Relaxed surfaces of RhVO4 (Cmcm)

Miller indices refer to the conventional cell with roughly a = 5.6 Å, b = 8.4 Å, c = 6.2 Å. A slab's termination, or an adsorbate's site, needn't be the most stable one. Unless it was free, the lattice is the bulk crystal's, which may come from another functional.

A (011) slab (24 O, 6 Rh and 6 V atoms), relaxed in HSE06+D4 with the first 19 atoms held:
36
Lattice="5.555 0 0 0 10.4124 0 0 0 21.8213" pbc="T T F"
O 0 1.549 6.047
O 0 6.597 6.044
O 1.401 9.123 6.137
O 4.154 9.123 6.137
V 0 8.262 6.646
Rh 0 5.044 7.177
Rh 2.778 10.019 7.182
V 0 1.631 7.634
O 0 3.261 8.088
O 1.495 0.779 8.264
O 4.06 0.779 8.264
O 0 8.151 8.315
O 1.312 5.665 8.523
O 4.243 5.665 8.523
O 2.778 8.69 8.529
O 2.778 3.203 8.661
V 2.778 4.784 9.125
Rh 2.778 1.511 9.661
Rh 0 6.717 9.661
V 2.778 8.664 10.168
O 2.778 10.206 10.644
O 2.778 4.751 10.758
O 1.302 7.798 10.771
O 4.253 7.798 10.771
O 1.49 2.241 11.042
O 4.065 2.241 11.042
O 0 5.285 10.99
O 0 10.197 11.183
V 0 1.401 11.645
Rh 2.778 3.414 12.103
Rh 0 8.404 12.077
V 0 5.179 12.645
O 1.391 4.344 13.13
O 4.164 4.344 13.13
O 0 1.461 13.216
O 0 6.866 13.201

A (011) slab with H added as an adsorbate (1 H, 24 O, 6 Rh and 6 V atoms, net moment 1 μB), relaxed in HSE06+D4 with the first 19 atoms held:
37
Lattice="5.555 0 0 0 10.4124 0 0 0 21.8213" pbc="T T F"
O 0 1.549 6.047
O 0 6.597 6.044
O 1.401 9.123 6.137
O 4.154 9.123 6.137
V 0 8.262 6.646
Rh 0 5.044 7.177
Rh 2.778 10.019 7.182
V 0 1.631 7.634
O 0 3.261 8.088
O 1.495 0.779 8.264
O 4.06 0.779 8.264
O 0 8.151 8.315
O 1.312 5.665 8.523
O 4.243 5.665 8.523
O 2.778 8.69 8.529
O 2.778 3.203 8.661
V 2.778 4.784 9.125
Rh 2.778 1.511 9.661
Rh 0 6.717 9.661
V 2.774 8.628 10.17
O 1.34 7.748 10.744
O 4.207 7.747 10.73
O 2.782 10.2 10.663
O 2.773 4.751 10.777
O 1.511 2.274 11.05
O 4.064 2.277 11.026
O 5.537 5.275 11.015
O 0.013 10.279 11.251
V 0.011 1.475 11.668
Rh 2.82 3.387 12.092
Rh 5.545 8.555 12.148
V 5.486 5.277 12.649
O 5.554 1.604 13.243
O 1.511 4.44 13.25
O 4.13 4.405 13.168
O 5.454 6.839 13.188
H 2.099 4.964 13.806
